Relaxed surfaces of MgHf (P-6m2)

Miller indices refer to the conventional cell with roughly a = 3.2 Å, c = 15.2 Å. A slab's termination, or an adsorbate's site, needn't be the most stable one. Unless it was free, the lattice is the bulk crystal's, which may come from another functional.

A (0001) slab (3 Hf and 3 Mg atoms), relaxed in r2SCAN+rVV10 with the first 2 atoms held:
6
Lattice="3.174 0 0 -1.587 2.7488 0 0 0 27.7498" pbc="T T F"
Hf 0 0 12.71
Hf 0 1.833 15.178
Mg 0 0 7.462
Mg 0 1.833 10.089
Hf 0 0 17.65
Mg 0 1.833 20.294

A (10-13) slab (15 Hf and 15 Mg atoms), relaxed in r2SCAN+rVV10 with the first 6 atoms held:
30
Lattice="3.174 0 0 1.587 17.4307 0 0 0 25.156" pbc="T T F"
Mg 1.587 8.198 12.343
Hf 3.174 2.43 12.366
Mg 3.174 14.092 12.388
Hf 1.587 5.038 12.726
Mg 3.174 10.929 12.769
Hf 1.587 16.819 12.813
Mg 1.587 10.715 7.485
Hf 3.174 5.018 7.625
Mg 3.174 16.654 7.569
Mg 3.174 13.481 7.895
Hf 1.587 7.531 8.024
Hf 3.174 1.915 8.143
Hf 1.587 3.788 9.918
Mg 3.174 9.509 9.941
Mg 1.587 15.356 9.961
Mg 1.587 12.229 10.349
Hf 1.587 0.689 10.376
Hf 3.174 6.374 10.358
Mg 3.174 6.935 14.706
Hf 1.587 1.119 14.78
Mg 1.587 12.792 14.814
Hf 3.174 3.709 15.186
Mg 1.587 9.653 15.212
Hf 3.174 15.5 15.276
Mg 1.587 5.661 17.102
Hf 1.587 17.352 17.099
Mg 3.174 11.54 17.339
Hf 1.587 2.504 17.461
Mg 3.174 8.345 17.538
Hf 1.587 14.286 17.505

A (11-20) slab (21 Hf and 21 Mg atoms), relaxed in r2SCAN+rVV10:
42
Lattice="5.4976 0 0 0 15.3566 0 0 0 24.522" pbc="T T F"
Mg 1.85 2.715 7.48
Mg 1.85 12.642 7.48
Mg 0.12 0 7.589
Hf 5.449 5.367 7.693
Hf 2.018 7.678 7.686
Hf 5.449 9.989 7.693
Mg 4.615 2.614 9.014
Mg 4.615 12.742 9.014
Mg 2.801 0 9.05
Hf 2.74 5.187 9.138
Hf 2.74 10.17 9.138
Hf 4.481 7.678 9.253
Mg 5.497 0 10.682
Mg 1.816 2.565 10.678
Hf 5.472 5.158 10.67
Hf 1.748 7.678 10.672
Hf 5.472 10.199 10.67
Mg 1.816 12.791 10.678
Mg 2.737 0 12.261
Mg 4.54 2.56 12.261
Hf 2.73 5.198 12.261
Hf 4.561 7.678 12.261
Hf 2.73 10.158 12.261
Mg 4.54 12.797 12.261
Mg 5.497 0 13.84
Mg 1.816 2.565 13.844
Mg 1.816 12.791 13.844
Hf 5.472 5.158 13.852
Hf 1.748 7.678 13.85
Hf 5.472 10.199 13.852
Hf 4.481 7.678 15.269
Hf 2.74 5.187 15.384
Hf 2.74 10.17 15.384
Mg 2.801 0 15.472
Mg 4.615 2.614 15.508
Mg 4.615 12.742 15.508
Hf 5.449 5.367 16.829
Hf 2.018 7.678 16.836
Hf 5.449 9.989 16.829
Mg 0.12 0 16.933
Mg 1.85 2.715 17.042
Mg 1.85 12.642 17.042

A (10-11) slab (15 Hf and 15 Mg atoms), relaxed in r2SCAN+rVV10 with the first 12 atoms held:
30
Lattice="3.174 0 0 1.587 15.6007 0 0 0 28.1023" pbc="T T F"
Mg 3.174 11.905 11.566
Hf 3.174 4.16 12.042
Mg 1.587 1.436 12.485
Hf 3.174 9.019 12.912
Hf 1.587 6.428 13.379
Mg 3.174 14.148 13.83
Mg 1.587 11.42 14.272
Hf 1.587 3.675 14.747
Mg 3.174 0.952 15.191
Hf 1.587 8.535 15.617
Hf 3.174 5.944 16.084
Mg 1.587 13.663 16.535
Hf 3.174 9.789 7.69
Hf 1.587 7.339 8.042
Mg 3.174 15.078 8.562
Mg 1.587 12.367 8.81
Hf 1.587 4.636 9.54
Mg 3.174 1.902 9.765
Hf 1.587 9.552 10.192
Hf 3.174 6.973 10.625
Mg 1.587 14.618 11.171
Mg 3.174 10.955 16.965
Hf 3.174 3.184 17.509
Mg 1.587 0.469 17.855
Hf 3.174 8.097 18.203
Hf 1.587 5.489 18.687
Mg 3.174 13.179 19.261
Mg 1.587 10.401 19.657
Hf 1.587 2.71 20.015
Mg 3.174 0.073 20.522

A (10-12) slab (15 Hf and 15 Mg atoms), relaxed in r2SCAN+rVV10 with the first 10 atoms held:
30
Lattice="3.174 0 0 0 16.311 0 0 0 27.1078" pbc="T T F"
Mg 0 10.768 11.828
Mg 1.587 13.532 11.844
Hf 1.587 5.067 12.707
Hf 0 7.7 12.676
Hf 1.587 2.126 13.6
Mg 0 15.677 13.585
Mg 1.587 9.842 14.416
Mg 0 12.605 14.432
Hf 0 4.141 15.295
Hf 1.587 6.774 15.264
Hf 1.587 6.858 7.591
Hf 0 9.334 7.658
Mg 0 1.194 8.437
Hf 1.587 3.927 8.615
Mg 1.587 11.703 9.195
Mg 0 14.471 9.252
Hf 0 6.059 10.075
Hf 1.587 8.681 10.084
Mg 1.587 0.28 11.004
Hf 0 3.056 11.001
Hf 0 1.178 16.229
Mg 1.587 14.744 16.16
Mg 0 8.918 16.972
Mg 1.587 11.687 17.03
Hf 0 5.91 17.74
Hf 1.587 3.257 17.783
Hf 1.587 0.296 18.616
Mg 0 13.876 18.806
Mg 0 10.692 19.549
Mg 1.587 7.918 19.579

A (10-14) slab (15 Hf and 15 Mg atoms), relaxed in r2SCAN+rVV10 with the first 10 atoms held:
30
Lattice="3.174 0 0 0 18.887 0 0 0 25.4023" pbc="T T F"
Hf 1.587 9.85 11.172
Mg 1.587 13.034 11.197
Mg 0 15.687 11.97
Mg 0 18.873 11.998
Hf 1.587 5.71 12.715
Hf 1.587 2.636 12.768
Hf 0 8.25 13.407
Mg 0 11.433 13.432
Mg 1.587 14.086 14.205
Mg 1.587 17.273 14.233
Mg 0 3.121 7.538
Mg 0 18.853 7.617
Hf 1.587 8.853 8.309
Hf 1.587 5.713 8.449
Mg 0 14.545 8.902
Hf 0 11.307 9.024
Mg 1.587 17.199 9.709
Mg 1.587 1.555 9.783
Hf 0 7.349 10.449
Hf 0 4.207 10.502
Hf 0 4.108 14.942
Hf 0 1.016 15.042
Mg 1.587 9.906 15.604
Hf 1.587 6.628 15.679
Mg 0 12.468 16.419
Mg 0 15.697 16.566
Hf 1.587 2.635 17.09
Hf 1.587 18.417 17.088
Mg 0 8.365 17.707
Hf 0 5.167 17.775

A (10-14) slab (15 Hf and 15 Mg atoms), relaxed in r2SCAN+rVV10 with the first 12 atoms held:
30
Lattice="3.174 0 0 0 18.887 0 0 0 26.1473" pbc="T T F"
Hf 0 8.25 11.144
Mg 0 11.433 11.17
Mg 1.587 14.086 11.942
Mg 1.587 17.273 11.97
Hf 0 1.036 12.74
Hf 0 4.109 12.687
Hf 1.587 6.65 13.379
Mg 1.587 9.833 13.405
Mg 0 12.486 14.177
Mg 0 15.673 14.205
Hf 1.587 2.509 14.922
Hf 1.587 18.322 14.975
Mg 1.587 1.578 7.561
Hf 0 7.255 8.284
Hf 0 4.136 8.436
Mg 1.587 12.954 8.907
Hf 1.587 9.709 8.994
Mg 0 15.643 9.674
Mg 0 18.786 9.718
Hf 1.587 5.754 10.435
Hf 1.587 2.618 10.481
Hf 0 5.033 15.64
Mg 0 8.281 15.557
Mg 1.587 10.952 16.409
Mg 1.587 14.14 16.527
Hf 0 1.017 17.052
Hf 0 16.831 17.053
Hf 1.587 3.541 17.748
Mg 1.587 6.715 17.795
Mg 0 9.349 18.488

A (31-42) slab (42 Hf and 42 Mg atoms), relaxed in r2SCAN+rVV10 with the first 30 atoms held:
84
Lattice="11.4441 0 0 -5.2819 15.4321 0 0 0 25.6257" pbc="T T F"
Hf -0.88 4.883 11.049
Hf 3.961 7.365 11.04
Mg 0.88 2.243 11.298
Mg 2.201 15.056 11.293
Hf -0.88 9.796 11.537
Mg 3.961 12.411 11.541
Hf 7.483 4.808 11.808
Hf 0.88 7.289 11.799
Mg 9.243 2.167 12.057
Mg -0.88 14.98 12.052
Hf 7.483 9.72 12.296
Mg 0.88 12.336 12.3
Hf 4.402 4.733 12.567
Hf -2.201 7.214 12.558
Mg 6.162 2.092 12.815
Mg -3.961 14.905 12.811
Hf 4.402 9.645 13.054
Mg -2.201 12.261 13.059
Hf 1.32 4.657 13.325
Hf 6.162 7.139 13.316
Mg 3.081 2.017 13.574
Mg 4.402 14.83 13.569
Hf 1.32 9.57 13.813
Mg 6.162 12.185 13.817
Hf 9.683 4.582 14.084
Hf 3.081 7.063 14.075
Mg 0 1.941 14.332
Mg 1.32 14.754 14.328
Hf -1.761 9.494 14.572
Mg 3.081 12.11 14.576
Mg 0.131 0.003 7.665
Mg -3.413 12.769 7.821
Hf 3.097 9.996 8.027
Hf -0.081 5.212 8.228
Mg 1.865 2.649 8.274
Hf 5.018 7.766 8.264
Mg 5 12.641 8.427
Mg 3.194 15.285 8.377
Hf 0.138 9.958 8.661
Hf 1.897 7.452 8.831
Hf 8.426 5.178 8.944
Mg 10.186 2.486 8.965
Mg 0.054 15.243 9.078
Mg 1.842 12.587 9.216
Hf -3.125 9.945 9.306
Hf -1.311 7.532 9.612
Mg 7.086 2.383 9.736
Hf 5.257 5.026 9.654
Mg -3.015 15.208 9.793
Mg -1.272 12.512 9.988
Hf 5.322 9.994 10.118
Hf 6.983 7.418 10.313
Hf 2.187 4.911 10.369
Mg 3.994 2.289 10.539
Mg 5.313 15.124 10.593
Hf 2.186 9.864 10.807
Mg 7.102 12.502 10.805
Hf 0.039 7.015 14.755
Hf 6.548 4.449 14.885
Mg 8.361 1.872 15.065
Mg -1.796 14.676 15.116
Hf 6.646 9.433 15.255
Hf 8.32 6.891 15.414
Mg -0.01 12.062 15.351
Hf 3.545 4.483 15.567
Mg 5.22 1.751 15.822
Mg -4.826 14.622 15.918
Hf 3.431 9.338 16.026
Mg -3.047 11.927 16.086
Hf 0.367 4.403 16.292
Hf 5.389 6.89 16.291
Mg 3.591 14.524 16.64
Mg 2.213 1.845 16.663
Hf 0.355 9.295 16.779
Mg 5.324 11.778 16.855
Hf 8.629 4.408 17.027
Hf 2.151 6.764 17.038
Mg 10.503 1.766 17.325
Mg 0.531 14.47 17.295
Hf -2.795 9.02 17.354
Hf 5.545 4.151 17.64
Hf -0.793 6.747 17.631
Mg 2.23 11.791 17.564
Mg 7.449 1.682 17.992

A (10-10) slab (15 Hf and 15 Mg atoms), relaxed in r2SCAN+rVV10 with the first 12 atoms held:
30
Lattice="3.174 0 0 0 15.3566 0 0 0 26.9114" pbc="T T F"
Mg 0 2.607 11.165
Hf 0 7.678 11.165
Mg 0 12.75 11.165
Mg 0 0 12.998
Hf 0 5.21 12.998
Hf 0 10.147 12.998
Mg 1.587 2.607 13.914
Hf 1.587 7.678 13.914
Mg 1.587 12.75 13.914
Mg 1.587 0 15.746
Hf 1.587 5.21 15.746
Hf 1.587 10.147 15.746
Mg 0 0 7.63
Hf 0 5.277 7.676
Hf 0 10.079 7.676
Mg 1.587 2.606 8.377
Mg 1.587 12.75 8.377
Hf 1.587 7.678 8.511
Hf 1.587 5.182 10.216
Hf 1.587 10.174 10.216
Mg 1.587 0 10.287
Mg 0 2.6 16.646
Hf 0 7.678 16.582
Mg 0 12.756 16.646
Hf 0 5.241 18.392
Hf 0 10.115 18.392
Mg 0 0 18.523
Hf 1.587 7.678 19.277
Mg 1.587 2.687 19.367
Mg 1.587 12.67 19.367

A (11-24) slab (21 Hf and 21 Mg atoms), relaxed in r2SCAN+rVV10:
42
Lattice="5.4976 0 0 0 16.617 0 0 0 25.6858" pbc="T T F"
Hf 5.48 4.984 7.78
Mg 4.703 1.886 7.976
Mg 5.37 15.43 8.552
Hf 2.036 7.06 8.66
Hf 2.799 4.202 9.003
Mg 4.566 12.36 9.035
Mg 1.878 1.14 9.367
Hf 5.399 9.209 9.506
Mg 2.693 14.736 9.864
Hf 4.509 6.472 10.096
Mg 1.785 11.706 10.275
Hf 0.038 3.585 10.383
Mg 4.536 0.564 10.912
Hf 2.757 8.794 10.956
Hf 1.79 5.887 11.392
Mg 0.002 14.183 11.406
Mg 4.6 11.177 11.838
Hf 2.768 2.997 11.865
Mg 1.82 16.557 12.321
Hf 0.013 8.217 12.36
Hf 4.601 5.277 12.843
Mg 2.755 13.586 12.843
Hf 0.013 2.337 13.326
Mg 1.82 10.614 13.365
Hf 2.768 7.557 13.821
Mg 4.6 15.994 13.848
Hf 1.79 4.667 14.294
Mg 0.002 12.989 14.28
Hf 2.757 1.76 14.73
Mg 4.536 9.991 14.774
Hf 0.038 6.969 15.303
Mg 1.785 15.465 15.411
Hf 4.509 4.082 15.59
Mg 2.693 12.435 15.822
Hf 5.399 1.345 16.18
Mg 1.878 9.414 16.318
Hf 2.799 6.352 16.683
Mg 4.566 14.811 16.651
Hf 2.036 3.494 17.026
Mg 5.37 11.741 17.134
Mg 4.703 8.669 17.71
Hf 5.48 5.57 17.905

A (20-23) slab (24 Hf and 24 Mg atoms), relaxed in r2SCAN+rVV10 with the first 24 atoms held:
48
Lattice="3.174 0 0 1.587 31.801 0 0 0 24.5488" pbc="T T F"
Hf 1.587 9.087 10.155
Hf 3.174 19.863 10.202
Mg 1.587 30.375 10.178
Hf 3.174 6.465 10.4
Mg 1.587 17.111 10.412
Mg 3.174 27.62 10.387
Hf 3.174 3.606 11.529
Mg 1.587 14.119 11.506
Hf 3.174 24.631 11.482
Mg 1.587 0.855 11.739
Mg 3.174 11.363 11.715
Hf 1.587 22.009 11.727
Hf 3.174 8.374 12.81
Mg 3.174 29.663 12.833
Hf 1.587 19.15 12.857
Mg 1.587 26.907 13.042
Hf 1.587 5.752 13.054
Mg 3.174 16.399 13.067
Hf 1.587 23.918 14.137
Hf 1.587 2.893 14.184
Mg 3.174 13.406 14.161
Mg 3.174 0.142 14.394
Mg 1.587 10.65 14.369
Hf 3.174 21.297 14.382
Mg 3.174 30.943 7.592
Hf 3.174 9.556 7.699
Hf 1.587 20.571 7.746
Mg 1.587 28.217 7.697
Hf 1.587 7.079 7.83
Mg 3.174 17.836 7.787
Mg 3.174 14.85 8.841
Hf 1.587 25.288 8.928
Mg 3.174 1.506 9.037
Mg 1.587 12.067 9.017
Hf 1.587 4.247 9.075
Hf 3.174 22.707 9.15
Hf 1.587 7.736 15.342
Hf 3.174 18.481 15.422
Mg 1.587 28.982 15.545
Hf 3.174 5.085 15.569
Mg 3.174 26.24 15.637
Mg 1.587 15.745 15.782
Hf 3.174 2.242 16.664
Hf 3.174 23.223 16.671
Mg 1.587 12.612 16.773
Hf 1.587 20.676 16.921
Mg 3.174 31.364 17.032
Mg 3.174 9.845 17.062

A (21-31) slab (30 Hf and 30 Mg atoms), relaxed in r2SCAN+rVV10 with the first 22 atoms held:
60
Lattice="8.3977 0 0 2.9992 15.3917 0 0 0 25.2023" pbc="T T F"
Hf 9.597 7.427 10.789
Mg 7.798 15.111 10.961
Mg 9.597 12.487 11.131
Hf 4.799 4.918 11.313
Mg 6.598 2.297 11.483
Hf 4.799 9.843 11.646
Hf 6.598 7.357 11.825
Mg 4.799 15.041 11.998
Mg 6.598 12.417 12.168
Hf 1.799 4.847 12.35
Mg 3.599 2.227 12.519
Hf 10.197 9.773 12.683
Hf 3.599 7.287 12.862
Mg 10.197 14.971 13.035
Mg 3.599 12.347 13.204
Hf 7.198 4.777 13.386
Mg 0.6 2.157 13.556
Hf 7.198 9.703 13.719
Hf 8.997 7.217 13.898
Mg 7.198 14.901 14.071
Mg 8.997 12.277 14.241
Hf 4.199 4.707 14.423
Hf 8.444 9.959 7.733
Hf 2.002 7.714 7.924
Mg 10.295 12.616 7.989
Mg 8.524 15.308 7.964
Mg 7.285 2.618 8.335
Hf 5.274 5.178 8.387
Hf 5.497 9.898 8.638
Hf 7.314 7.459 8.79
Mg 5.464 15.244 8.94
Mg 7.275 12.586 8.961
Mg 4.28 2.431 9.346
Hf 2.438 5.042 9.397
Hf 2.423 10.032 9.652
Hf 4.144 7.514 9.826
Mg 10.851 15.171 9.904
Mg 4.287 12.552 10.059
Hf 7.76 4.94 10.325
Mg 1.212 2.335 10.454
Hf 7.787 9.919 10.589
Mg 6.011 2.102 14.603
Hf 4.264 9.667 14.671
Hf 5.973 7.145 14.829
Mg 4.183 14.831 15.148
Mg 6.007 12.203 15.319
Hf 1.252 4.654 15.389
Mg 2.97 2.002 15.609
Hf 9.504 9.585 15.753
Hf 3.036 7.165 15.865
Mg 9.658 14.774 16.219
Hf 6.483 4.68 16.42
Mg 3.043 12.043 16.356
Hf 6.562 9.403 16.634
Mg 8.42 2.102 16.697
Hf 8.606 6.998 16.865
Mg 6.694 14.732 17.113
Hf 3.48 4.5 17.261
Mg 8.363 12.017 17.318
Mg 5.378 2.021 17.619
